Relaxed structures from a DFT study of the recoil ejection of Hf from the surface of bare monoclinic HfO2(-111)

They can include metastable forms, forms that only their symmetry keeps from distorting, and reference structures, such as a clean host or a free molecule. Many lattices were held, and may come from another functional. Learned potentials proposed many of the starting structures, and made any amorphous part.

A slab (36 Hf and 72 O atoms), relaxed in r2SCAN with the first 36 atoms held:
108
Lattice="11.8704 0 0 -4.9449 11.0328 0 0 0 22.8" pbc="T T F"
O 7.925 3.174 2
O 2.319 6.852 2
O -3.286 10.529 2
O 10.59 0.416 2.448
O 4.985 4.093 2.448
O -0.62 7.771 2.448
O 4.385 0.5 2.553
O -1.22 4.177 2.553
O 5.045 7.855 2.553
O 8.164 0.628 2.949
Hf 9.442 2.306 2.904
O 2.559 4.306 2.949
Hf 3.837 5.984 2.904
O -3.046 7.983 2.949
Hf -1.768 9.662 2.904
O 1.771 1.988 3.135
O 8.036 5.665 3.135
O 2.431 9.343 3.135
Hf 3.791 2.556 3.16
Hf -1.815 6.234 3.16
Hf 4.451 9.911 3.16
Hf 6.25 0.095 3.445
Hf 0.579 0.316 3.425
Hf 0.645 3.773 3.445
Hf 6.844 3.994 3.425
Hf 6.911 7.45 3.445
Hf 1.239 7.671 3.425
O 5.826 2.099 3.943
O 0.221 5.776 3.943
O 6.486 9.454 3.943
O -0.571 2.208 4.154
O 5.695 5.886 4.154
O 0.089 9.564 4.154
O 8.513 3.061 4.492
O 2.908 6.738 4.492
O -2.697 10.416 4.492
O 3.738 2.889 5.126
O -1.868 6.567 5.126
O 4.398 10.244 5.126
O 6.635 0.179 5.491
O 1.03 3.856 5.49
O 7.295 7.534 5.49
O 0.225 0.263 5.724
O 6.49 3.941 5.724
O 0.885 7.619 5.724
Hf 5.486 2.024 6.025
Hf -0.119 5.702 6.025
Hf 6.146 9.379 6.025
O 4.219 0.429 6.198
O -1.386 4.106 6.198
O 4.879 7.784 6.198
Hf -0.292 2.236 6.267
Hf 5.973 5.914 6.267
Hf 0.368 9.592 6.267
Hf 8.544 3.539 6.492
Hf 2.939 7.217 6.492
Hf -2.666 10.894 6.492
O 9.64 1.67 6.572
O 4.035 5.347 6.572
O -1.57 9.025 6.571
Hf 8.371 0.073 6.733
Hf 2.766 3.751 6.733
Hf -2.839 7.428 6.733
O 1.763 1.837 7.03
O 8.029 5.515 7.03
O 2.424 9.192 7.03
O 7.221 1.918 7.262
O 1.616 5.596 7.261
O -3.989 9.273 7.262
O 4.516 2.888 7.629
O -1.09 6.565 7.628
O 5.176 10.243 7.629
O -0.263 2.697 8.272
O 6.003 6.375 8.272
O 0.398 10.054 8.271
O 8.814 3.568 8.604
O 3.21 7.246 8.603
O -2.396 10.923 8.604
O 8.031 0.002 8.817
O 2.425 3.68 8.816
O -3.18 7.357 8.816
Hf 1.403 1.784 9.338
Hf 7.606 2.005 9.308
Hf 7.668 5.461 9.338
Hf 2.001 5.683 9.307
Hf 2.063 9.139 9.338
Hf -3.604 9.36 9.308
O 0.22 0.109 9.637
Hf 4.464 3.218 9.593
O 6.485 3.786 9.638
Hf -1.141 6.896 9.592
O 0.879 7.464 9.632
Hf 5.125 10.573 9.593
O 5.689 1.472 9.791
Hf -1.189 3.472 9.846
O 0.084 5.15 9.792
Hf 5.076 7.149 9.846
O 6.35 8.827 9.791
Hf -0.529 10.827 9.846
O 9.472 1.606 10.192
O 3.867 5.284 10.192
O -1.739 8.961 10.192
O 3.269 1.685 10.296
O -2.336 5.362 10.296
O 3.929 9.04 10.296
O 0.322 2.612 10.751
O 6.587 6.289 10.752
O 0.981 9.965 10.751
